Relaxed structures from a DFT study of an O vacancy near the interface of amorphous HfO2 on amorphous InGaZnO4

They can include metastable forms and reference structures, such as a clean host or a free molecule. Learned potentials proposed many of the starting structures, and made any amorphous part.

A periodic cell (Ga20Hf40In20O159Zn20, charge +2), relaxed in r2SCAN:
259
Lattice="11 0 0 0 11 0 0 0 26.3517" pbc="T T T"
O 5.925 8.393 0.105
In 1.538 9.443 0.095
O 5.242 0.067 0.442
O 4.21 5.752 0.399
O 3.252 8.328 0.603
O 10.241 5.408 0.714
Ga 0.804 4.201 0.757
Zn 5.184 1.995 1.032
O 0.159 7.917 1.029
In 9.006 2.408 1.092
O 7.652 9.755 1.49
Zn 6.949 7.589 1.602
In 4.705 9.558 1.748
O 7.126 5.466 1.766
In 9.705 9.522 1.81
O 1.766 5.396 1.932
O 0.732 10.284 1.893
In 1.891 1.05 1.994
Zn 7.209 0.502 2.15
O 6.8 2.454 2.146
O 0.92 2.92 2.168
Ga 8.964 5.566 2.248
In 3.592 6.586 2.224
O 3.71 2.148 2.289
O 8.768 7.475 2.295
Ga 0.67 6.826 2.439
O 9.155 0.944 2.736
O 9.206 3.758 2.773
O 5.294 7.781 2.764
Zn 2.878 3.761 2.939
Zn 6.168 4.139 2.9
O 3.194 10.458 2.894
O 1.985 7.84 3.148
O 4.487 4.866 3.449
O 5.837 10.877 3.442
O 10.46 6.001 3.59
Ga 1.602 9.617 3.597
Zn 4.218 0.918 3.8
In 0.1 3.941 3.873
O 10.3 9.305 3.913
Zn 8.229 2.448 4.023
O 1.207 0.637 4.127
In 9.112 7.631 4.533
In 10.178 0.365 4.603
O 7.674 6.01 4.561
O 1.982 4.063 4.664
In 5.782 7.189 4.721
Ga 6.812 10.394 4.902
O 6.738 3.279 5.019
O 3.677 6.837 4.958
O 7.268 8.664 4.987
O 10.146 2.697 5.23
O 8.166 0.675 5.302
O 3.723 1.759 5.451
O 2.03 9.441 5.459
In 3.662 4.827 5.577
Ga 7.256 4.821 5.903
In 1.995 0.65 6.122
Zn 5.414 2.17 6.133
Ga 2.987 8.023 6.139
O 5.635 5.615 6.332
O 5.959 0.111 6.388
O 9.91 7.547 6.488
O 10.943 10.792 6.516
O 4.738 8.498 6.731
Zn 0.379 8.838 6.775
Ga 10.615 3.1 6.974
Ga 7.739 0.988 7.139
O 8.322 4.904 7.418
O 1.812 7.467 7.426
O 0.054 4.808 7.478
Ga 4.838 10.156 7.511
O 0.98 1.97 7.638
O 3.273 4.531 7.608
Ga 9.732 6.135 7.604
Zn 5.567 7.007 7.715
O 3.113 10.763 7.734
O 9.19 2.2 7.814
O 6.479 2.271 7.76
Zn 1.736 5.65 8.107
O 8.478 10.626 8.124
In 10.408 0.451 8.485
O 7.217 7.323 8.678
O 0.555 9.586 8.828
In 7.836 3.473 8.985
O 5.747 10.423 9.073
Zn 2.024 2.357 9.168
Ga 4.255 4.552 9.24
O 4.547 6.444 9.265
In 7.592 9.229 9.305
Ga 2.331 10.029 9.274
O 10.206 6.72 9.359
Zn 5.572 1.439 9.468
O 3.956 2.71 9.519
O 3.647 8.913 9.897
O 6.134 4.482 10.039
O 2.362 5.5 10.147
Ga 10.86 8.377 10.05
O 2.149 0.511 10.307
O 7.247 1.948 10.383
O 10.121 0.993 10.467
In 6.382 6.611 10.519
Ga 3.17 7.192 10.514
O 8.968 4.004 10.712
O 9.287 9.118 10.69
Ga 9.598 5.73 10.815
O 1.371 2.838 10.975
O 1.382 8.053 11.042
Ga 4.939 9.905 10.956
O 6.513 8.83 11.124
O 5.087 0.712 11.288
In 8.404 0.661 11.508
In 3.432 1.892 11.505
Zn 0.669 0.732 11.605
Ga 1.703 4.519 11.665
O 8.179 6.507 11.659
Zn 6.887 3.346 11.768
O 4.604 6.769 11.864
O 10.945 5.282 11.979
O 3.515 3.945 12.117
In 9.901 3.355 12.607
O 4.192 9.407 12.591
In 8.642 8.514 12.651
O 0.319 10.133 12.687
Ga 4.549 5.212 12.808
Ga 1.077 8.468 12.895
O 8.11 2.206 13.021
O 6.215 4.482 13.221
Zn 5.539 8.233 13.204
O 1.961 6.789 13.34
O 8.332 10.588 13.285
O 2.904 1.159 13.377
O 10.996 1.759 13.356
O 10.435 7.637 13.479
O 1.282 4.142 13.604
Zn 7.654 5.838 13.76
O 7.205 7.676 13.834
Zn 3.526 10.439 13.99
O 9.347 4.799 14.139
Hf 0.174 5.87 14.213
Zn 10.494 10.909 14.195
Hf 1.71 2.367 14.401
O 4.177 5.525 14.611
O 2.029 9.018 14.565
Hf 7.817 1.059 14.855
Hf 3.028 7.188 15.04
O 4.752 8.243 15.07
O 6.096 2.308 15.27
Hf 5.42 4.175 15.463
O 0.939 0.615 15.671
O 9.381 0.153 15.802
O 8.887 2.599 15.766
O 3.496 2.828 15.76
O 1.587 5.955 15.777
O 6.378 10.893 15.8
O 7.038 5.32 15.86
O 0.853 3.155 16.038
O 3.686 10.727 15.96
O 10.181 6.166 16.191
Hf 8.956 4.551 16.368
Hf 1.707 9.9 16.426
Hf 5.762 9.068 16.538
Hf 4.889 1.245 16.595
O 7.517 8.263 16.577
Hf 10.481 1.741 16.865
O 2.571 7.975 16.972
O 10.963 8.754 17.03
Hf 2.261 3.365 17.449
O 5.148 4.268 17.427
Hf 0.761 6.834 17.447
O 10.232 3.681 17.718
O 5.069 7.467 17.773
Hf 8.959 8.75 17.817
O 7.923 4.496 18.129
Hf 6.503 6.05 18.076
O 6.155 1.489 18.163
O 2.325 10.254 18.244
O 1.234 1.862 18.287
O 3.695 2.111 18.261
O 1.976 5.147 18.41
O 5.067 9.955 18.36
O 9.506 1.382 18.566
O 8.018 10.241 18.672
O 8.016 7.246 18.891
Hf 3.551 8.481 18.921
O 10.553 6.233 18.999
Hf 5.444 3.208 19.263
O 1.626 7.72 19.413
Hf 9.273 3.404 19.456
Hf 2.579 0.792 19.597
Hf 6.215 0.013 19.714
O 5.696 5.371 19.683
O 10.017 8.928 19.696
Hf 9.508 0.049 20.083
O 7.237 2.927 20.198
Hf 1.123 5.588 20.234
O 0.606 0.099 20.403
O 4.755 1.267 20.402
O 0.238 3.847 20.5
Hf 9.195 6.867 20.527
O 2.981 9.875 20.527
O 4.128 7.526 20.574
O 4.193 3.747 20.749
O 8.801 4.939 20.749
Hf 0.858 9.06 20.839
O 9.626 1.959 21.032
O 7.779 0.174 21.055
O 2.291 1.966 21.255
O 5.86 9.642 21.339
Hf 4.481 5.693 21.542
O 0.029 6.99 21.524
O 2.331 5.791 21.821
Hf 0.406 2.191 21.869
O 8.014 7.694 21.938
Hf 7.58 3.729 22.073
O 9.976 9.738 22.112
O 6.324 5.281 22.214
Hf 4.108 2.286 22.302
Hf 4.057 9.147 22.255
Hf 7.678 9.65 22.433
O 1.971 8.572 22.467
O 4.054 0.159 22.786
O 6.106 2.528 22.892
O 4.862 7.328 23.067
O 3.978 4.238 23.188
O 0.575 0.715 23.33
O 8.507 5.167 23.308
Hf 1.361 6.833 23.358
O 8.63 2.666 23.537
O 0.337 3.267 23.566
Hf 7.064 6.648 23.592
O 8.473 10.762 23.986
O 6.937 8.68 24.07
Hf 10.379 10.206 24.14
O 3.131 1.983 24.194
O 10.869 5.892 24.436
O 6.106 0.266 24.488
O 3.782 9.27 24.488
Hf 9.704 4.129 24.55
O 2.79 6.308 24.62
Hf 7.072 2.045 24.728
O 0.469 8.419 24.669
Hf 4.12 0.218 24.855
O 5.704 5.762 24.873
Hf 1.187 1.805 25.017
Hf 3.875 4.345 25.161
Hf 4.401 7.428 25.33
O 8.216 6.56 25.412
O 0.119 0.169 25.738
O 5.364 2.933 25.667
Hf 7.276 9.968 25.747
Hf 10.049 7.18 25.81
O 9.248 9.128 25.828
O 2.123 3.62 25.94
O 8.097 3.625 25.853
O 10.653 2.884 26.101
O 2.52 0.49 26.241
O 7.907 0.965 26.303
Zn 6.904 5.132 26.253

A periodic cell (Ga20Hf40In20O159Zn20, charge +2), relaxed in HSE06:
259
Lattice="11 0 0 0 11 0 0 0 26.3517" pbc="T T T"
O 7.869 1.047 0.064
O 6.044 8.402 0.119
In 1.704 9.313 0.248
O 4.334 5.72 0.435
O 5.16 0.085 0.479
Ga 0.85 4.325 0.729
O 3.418 8.277 0.672
In 9.521 2.152 0.914
O 10.36 5.584 0.857
Zn 5.22 2.018 1.039
O 0.2 7.955 1.117
O 7.656 9.784 1.521
Zn 6.966 7.499 1.622
O 7.17 5.426 1.716
In 4.821 9.567 1.829
O 0.732 10.29 1.849
In 1.866 1.037 1.939
In 9.697 9.545 1.881
O 0.74 2.834 1.986
O 1.827 5.364 1.984
Zn 7.269 0.593 2.094
O 3.629 2.148 2.212
Ga 8.993 5.509 2.226
In 3.624 6.6 2.223
O 8.785 7.453 2.3
O 6.61 2.419 2.382
Ga 0.648 6.769 2.475
O 9.226 3.664 2.636
O 9.255 0.863 2.654
O 5.338 7.754 2.785
O 3.19 10.444 2.828
Zn 2.946 3.775 2.92
Zn 6.194 4.21 2.961
O 1.978 7.826 3.122
O 5.845 10.842 3.402
O 4.489 4.899 3.474
O 10.45 5.926 3.623
Ga 1.62 9.612 3.58
Zn 4.228 0.928 3.719
In 0.098 3.852 3.789
Zn 8.159 2.463 3.87
O 10.306 9.292 3.93
O 1.212 0.612 4.095
O 7.652 6.005 4.545
In 9.107 7.604 4.521
In 10.189 0.373 4.597
O 1.98 4.022 4.596
In 5.784 7.202 4.754
Ga 6.835 10.387 4.855
O 6.77 3.296 5.042
O 3.676 6.859 4.957
O 7.281 8.658 4.978
O 8.172 0.683 5.232
O 10.192 2.652 5.189
O 3.744 1.707 5.404
O 2.057 9.444 5.431
In 3.617 4.863 5.552
Ga 7.25 4.836 5.907
In 2.02 0.626 6.083
Zn 5.433 2.169 6.075
Ga 3.003 8.043 6.14
O 5.988 0.1 6.343
O 5.628 5.632 6.318
O 9.913 7.512 6.463
O 10.961 10.753 6.494
O 4.755 8.493 6.725
Zn 0.38 8.805 6.757
Ga 10.633 3.067 6.932
Ga 7.743 0.989 7.086
O 0.061 4.776 7.441
O 8.321 4.911 7.411
O 1.817 7.457 7.396
Ga 4.881 10.16 7.479
O 0.996 1.935 7.584
O 3.281 4.539 7.572
Ga 9.755 6.107 7.586
O 6.478 2.254 7.72
Zn 5.561 6.992 7.728
O 3.143 10.731 7.694
O 9.193 2.188 7.765
Zn 1.732 5.637 8.084
O 8.461 10.612 8.074
In 10.397 0.406 8.423
O 7.195 7.304 8.699
O 0.593 9.56 8.846
In 7.813 3.474 8.929
Zn 2.039 2.318 9.121
O 5.755 10.409 9.054
Ga 4.214 4.569 9.243
Ga 2.372 10.03 9.242
O 4.519 6.463 9.269
O 10.228 6.691 9.336
In 7.585 9.211 9.264
Zn 5.533 1.418 9.437
O 3.949 2.723 9.525
O 6.113 4.513 10.014
O 3.625 8.93 9.997
O 2.395 5.443 10.114
Ga 10.901 8.347 10.063
O 2.165 0.517 10.249
O 7.19 2 10.316
O 10.081 0.935 10.381
In 6.332 6.626 10.54
Ga 3.162 7.17 10.531
O 9.282 9.029 10.62
O 8.97 4.004 10.653
Ga 9.591 5.733 10.787
O 1.351 2.806 10.909
Ga 4.949 9.873 11.042
O 1.385 7.907 11.081
O 6.516 8.795 11.092
O 5.053 0.697 11.271
In 8.342 0.725 11.393
Zn 0.654 0.671 11.498
In 3.407 1.886 11.505
Ga 1.686 4.455 11.607
Zn 6.828 3.414 11.7
O 8.155 6.463 11.66
O 10.963 5.274 11.921
O 4.55 6.761 11.887
O 3.471 3.938 12.154
In 9.884 3.31 12.492
In 8.545 8.495 12.544
O 0.332 10.014 12.533
O 4.277 9.437 12.724
Ga 4.477 5.226 12.861
Ga 1.045 8.378 12.928
O 7.99 2.227 12.951
O 8.137 10.566 13.048
O 10.829 1.629 13.155
O 6.199 4.553 13.18
O 2.725 1.093 13.289
O 10.387 7.556 13.412
O 1.147 3.996 13.545
O 1.965 6.724 13.474
Zn 5.492 8.239 13.457
Zn 7.738 5.86 13.72
O 7.212 7.693 13.876
Zn 10.317 10.787 13.902
Zn 3.328 10.391 14.021
O 9.392 4.679 14.065
Hf 0.196 5.781 14.136
Hf 1.489 2.203 14.374
Hf 7.536 1.026 14.677
O 4.246 5.536 14.694
O 1.94 8.93 14.655
O 5.772 2.312 15.122
Hf 2.933 7.1 15.23
O 4.633 8.211 15.318
O 0.805 0.407 15.418
Hf 5.67 4.29 15.396
O 9.089 10.967 15.389
O 7.339 5.255 15.722
O 8.594 2.376 15.827
O 2.959 2.64 15.811
O 1.653 5.524 15.809
O 6.162 10.869 15.754
O 0.187 2.817 15.884
O 3.466 10.771 15.99
O 10.226 6.174 16.058
Hf 9.181 4.316 16.216
Hf 4.607 1.327 16.514
Hf 1.595 9.891 16.542
Hf 10.208 1.122 16.619
Hf 5.777 9.065 16.73
O 7.446 8.071 16.933
O 2.004 7.833 16.989
O 5.37 4.289 17.338
Hf 1.77 3.249 17.397
O 10.607 9.958 17.361
Hf 0.692 6.255 17.483
O 10.813 4.203 17.721
O 4.98 7.396 17.879
O 8.245 4.519 17.974
O 5.838 1.475 18.076
Hf 6.682 6.087 18.141
Hf 8.952 8.764 18.135
O 1.044 1.587 18.189
O 3.441 2.313 18.303
O 2.467 10.175 18.299
O 9.402 1.682 18.388
O 2.046 5.085 18.539
O 5.194 9.879 18.559
O 8.006 10.36 18.606
Hf 3.607 8.485 19.108
Hf 5.213 3.235 19.183
O 10.583 6.31 19.226
O 8.077 7.164 19.196
Hf 9.68 3.583 19.296
Hf 2.545 0.771 19.643
O 5.792 5.31 19.689
O 1.731 7.735 19.691
Hf 6.247 0.247 19.802
Hf 9.613 0.258 19.84
O 9.992 9.065 19.901
O 6.854 2.544 20.188
O 4.546 1.244 20.38
Hf 1.304 5.744 20.389
O 0.589 0.132 20.522
O 8.618 4.716 20.514
O 0.336 3.985 20.582
O 2.997 9.916 20.638
O 4.285 7.602 20.736
O 9.703 2.09 20.836
O 4.174 3.818 20.817
Hf 9.201 6.612 20.899
O 8.014 0.17 20.988
Hf 0.823 9.094 21.029
O 2.251 2.018 21.298
O 5.957 9.892 21.484
Hf 4.617 5.704 21.645
O 0.112 6.998 21.703
Hf 7.496 3.569 21.819
Hf 0.396 2.245 21.907
O 7.943 7.799 21.887
O 2.483 5.898 21.97
Hf 4.092 2.317 22.339
O 6.462 5.221 22.287
Hf 4.167 9.215 22.324
O 10.066 9.61 22.498
Hf 7.851 9.742 22.453
O 2.054 8.655 22.594
O 8.886 5.538 22.83
O 4.005 0.221 22.86
O 6.116 2.43 22.891
O 5.063 7.372 23.14
O 4.104 4.284 23.226
O 8.658 2.875 23.317
O 0.601 0.819 23.431
O 0.384 3.411 23.513
Hf 1.502 6.94 23.479
Hf 7.218 6.699 23.585
O 8.489 0.059 24.033
O 7.221 8.727 24.131
O 3.227 2.107 24.292
Hf 9.643 4.41 24.394
Hf 10.384 10.405 24.366
O 3.938 9.265 24.521
O 6.101 0.291 24.579
Hf 7.255 1.995 24.631
O 0.051 6.017 24.573
O 2.928 6.338 24.694
Hf 4.101 0.239 24.899
O 5.873 5.819 24.911
O 0.6 8.611 24.878
Hf 1.179 2.046 25.016
Hf 3.969 4.347 25.197
O 8.49 6.313 25.227
Hf 4.564 7.413 25.355
O 5.525 3.046 25.743
O 8.2 3.598 25.657
Hf 7.27 10.017 25.806
O 10.765 0.778 25.886
O 10.716 3.31 25.929
Hf 10.137 7.269 25.872
O 9.29 9.22 25.877
O 2.224 3.684 26.001
O 2.348 0.383 26.117
Zn 6.813 4.811 26.287

A periodic cell (Ga20Hf40In20O159Zn20), relaxed in HSE06:
259
Lattice="11 0 0 0 11 0 0 0 26.3517" pbc="T T T"
O 7.879 1.055 0.04
O 6.049 8.39 0.097
In 1.71 9.299 0.247
O 4.331 5.711 0.416
O 5.155 0.074 0.455
Ga 0.825 4.318 0.721
O 3.428 8.268 0.656
O 10.315 5.549 0.808
In 9.531 2.138 0.939
Zn 5.217 2.011 1.044
O 0.229 7.917 1.097
O 7.632 9.797 1.502
Zn 6.965 7.505 1.624
O 7.162 5.431 1.721
In 4.821 9.57 1.829
O 0.726 10.274 1.82
In 1.847 1.028 1.947
In 9.685 9.558 1.879
O 0.704 2.818 1.96
O 1.813 5.361 1.958
Zn 7.278 0.6 2.113
O 3.614 2.141 2.192
Ga 8.987 5.508 2.217
In 3.637 6.584 2.23
O 8.801 7.467 2.241
O 6.625 2.421 2.35
Ga 0.668 6.773 2.486
O 9.277 0.808 2.624
O 9.217 3.653 2.632
O 5.34 7.761 2.777
O 3.178 10.438 2.809
Zn 2.954 3.766 2.926
Zn 6.213 4.202 3.003
O 1.999 7.829 3.112
O 4.484 4.902 3.436
O 5.83 10.849 3.388
O 10.441 5.929 3.594
Ga 1.608 9.609 3.587
Zn 4.208 0.92 3.722
In 0.094 3.849 3.791
Zn 8.175 2.478 3.916
O 10.336 9.278 3.914
O 1.203 0.603 4.076
O 7.659 6.025 4.515
In 9.117 7.61 4.52
In 10.185 0.36 4.61
O 1.976 4.036 4.578
In 5.781 7.234 4.767
O 7.298 8.685 4.939
Ga 6.823 10.409 4.852
O 6.745 3.34 5.001
O 3.67 6.846 4.952
O 8.158 0.718 5.201
O 10.177 2.646 5.181
O 3.72 1.718 5.387
O 2.062 9.443 5.427
In 3.64 4.843 5.558
Ga 7.259 4.864 5.893
In 2.01 0.633 6.092
Zn 5.398 2.207 6.083
Ga 3.005 8.037 6.139
O 5.975 0.119 6.333
O 5.644 5.665 6.316
O 9.927 7.526 6.457
O 10.965 10.761 6.5
O 4.766 8.502 6.701
Zn 0.385 8.817 6.783
Ga 10.629 3.077 6.932
Ga 7.74 1.013 7.078
O 0.072 4.79 7.412
O 8.327 4.933 7.395
O 1.828 7.471 7.413
Ga 4.882 10.167 7.476
O 0.99 1.947 7.596
O 3.287 4.542 7.586
Ga 9.764 6.119 7.583
O 6.469 2.278 7.702
Zn 5.577 7.014 7.739
O 3.142 10.734 7.696
O 9.187 2.206 7.767
O 8.466 10.614 8.03
Zn 1.737 5.64 8.078
In 10.383 0.426 8.447
O 7.21 7.335 8.712
In 7.8 3.51 8.921
O 0.594 9.57 8.863
Zn 2.034 2.322 9.137
O 5.744 10.417 9.063
Ga 2.377 10.037 9.245
Ga 4.212 4.577 9.257
O 4.519 6.486 9.274
O 10.26 6.679 9.338
In 7.606 9.244 9.293
Zn 5.524 1.424 9.424
O 3.944 2.717 9.539
O 6.091 4.534 10.044
O 3.626 8.938 10.012
O 2.413 5.433 10.137
Ga 10.92 8.334 10.069
O 2.176 0.514 10.275
O 7.164 2.045 10.305
O 10.04 0.953 10.421
In 6.346 6.634 10.539
Ga 3.171 7.173 10.539
O 8.991 4.009 10.641
O 9.308 9.008 10.656
Ga 9.614 5.731 10.793
O 1.346 2.792 10.942
Ga 4.954 9.878 11.045
O 1.4 7.898 11.104
O 6.515 8.786 11.13
In 8.229 0.646 11.344
O 5.094 0.698 11.303
Zn 0.632 0.672 11.49
In 3.425 1.867 11.514
Ga 1.701 4.444 11.622
Zn 6.783 3.394 11.705
O 8.172 6.447 11.682
O 10.976 5.262 11.946
O 4.556 6.763 11.915
O 3.492 3.92 12.166
In 9.846 3.257 12.447
In 8.549 8.474 12.562
O 0.401 10.039 12.583
O 4.272 9.434 12.729
O 7.96 2.189 12.95
Ga 4.485 5.218 12.865
Ga 1.058 8.377 12.94
O 8.194 10.553 13.103
O 10.838 1.64 13.203
O 6.205 4.537 13.209
O 2.769 1.107 13.329
O 10.408 7.553 13.438
Zn 5.493 8.206 13.413
O 1.979 6.724 13.502
O 1.207 4.01 13.572
Zn 7.754 5.843 13.698
O 7.21 7.673 13.895
Zn 10.249 10.79 13.854
Zn 3.333 10.385 14.026
O 9.406 4.654 14.07
Hf 0.208 5.764 14.127
Hf 1.497 2.206 14.371
Hf 7.55 1.023 14.681
O 4.25 5.518 14.709
O 1.952 8.915 14.691
O 5.784 2.305 15.138
Hf 2.95 7.083 15.249
O 4.645 8.196 15.307
Hf 5.688 4.284 15.391
O 9.102 10.972 15.425
O 0.833 0.421 15.462
O 7.348 5.26 15.738
O 8.614 2.384 15.828
O 2.974 2.633 15.832
O 1.669 5.51 15.844
O 6.172 10.866 15.76
O 0.207 2.831 15.899
O 3.495 10.747 16.007
O 10.24 6.179 16.066
Hf 9.193 4.322 16.211
Hf 4.608 1.325 16.517
Hf 1.599 9.884 16.537
Hf 10.227 1.133 16.614
Hf 5.77 9.066 16.711
O 7.442 8.074 16.933
O 2.052 7.823 17.03
O 5.381 4.291 17.341
Hf 1.78 3.263 17.401
O 10.618 9.913 17.36
Hf 0.7 6.264 17.49
O 10.817 4.212 17.733
O 4.978 7.392 17.872
O 8.248 4.508 17.974
O 5.843 1.473 18.081
Hf 6.679 6.086 18.123
Hf 8.953 8.764 18.127
O 1.048 1.615 18.221
O 3.449 2.317 18.313
O 2.461 10.188 18.302
O 9.407 1.671 18.39
O 2.05 5.09 18.558
O 5.188 9.873 18.555
O 8.006 10.359 18.608
Hf 3.587 8.483 19.085
Hf 5.224 3.241 19.184
O 10.581 6.319 19.228
O 8.077 7.159 19.187
Hf 9.674 3.575 19.289
Hf 2.541 0.78 19.643
O 5.79 5.318 19.681
O 1.715 7.74 19.699
Hf 6.239 0.239 19.796
Hf 9.604 0.256 19.847
O 9.98 9.068 19.903
O 6.862 2.558 20.19
O 4.55 1.244 20.383
Hf 1.296 5.747 20.396
O 0.583 0.132 20.519
O 8.614 4.714 20.498
O 0.324 3.991 20.588
O 2.99 9.916 20.632
O 4.27 7.6 20.717
O 9.694 2.091 20.841
O 4.17 3.821 20.809
Hf 9.197 6.605 20.888
O 8.002 0.173 20.989
Hf 0.812 9.1 21.031
O 2.247 2.022 21.299
O 5.953 9.881 21.475
Hf 4.61 5.709 21.634
O 0.1 6.995 21.708
Hf 7.511 3.577 21.828
Hf 0.391 2.252 21.909
O 7.948 7.793 21.883
O 2.477 5.904 21.971
Hf 4.093 2.32 22.335
O 6.452 5.222 22.273
Hf 4.16 9.213 22.311
Hf 7.85 9.737 22.449
O 10.068 9.608 22.485
O 2.046 8.658 22.591
O 4.002 0.221 22.849
O 8.866 5.505 22.814
O 6.114 2.443 22.883
O 5.053 7.367 23.12
O 4.095 4.286 23.217
O 8.661 2.862 23.33
O 0.593 0.816 23.419
O 0.384 3.413 23.508
Hf 1.488 6.946 23.483
Hf 7.209 6.694 23.577
O 8.488 0.036 24.023
O 7.203 8.726 24.116
O 3.223 2.108 24.281
Hf 9.626 4.417 24.412
Hf 10.38 10.396 24.367
O 3.94 9.262 24.503
O 6.098 0.302 24.564
Hf 7.24 2.015 24.641
O 0.038 6.018 24.566
O 2.918 6.338 24.686
Hf 4.096 0.237 24.891
O 5.866 5.817 24.897
O 0.592 8.603 24.869
Hf 1.17 2.033 25.011
Hf 3.948 4.345 25.189
O 8.483 6.325 25.195
Hf 4.563 7.412 25.35
O 8.159 3.633 25.64
O 5.505 3.042 25.734
Hf 7.26 10.023 25.797
O 10.767 0.757 25.872
O 10.691 3.283 25.911
Hf 10.125 7.267 25.879
O 9.283 9.216 25.871
O 2.197 3.687 25.98
O 2.344 0.377 26.092
Zn 6.762 4.813 26.31
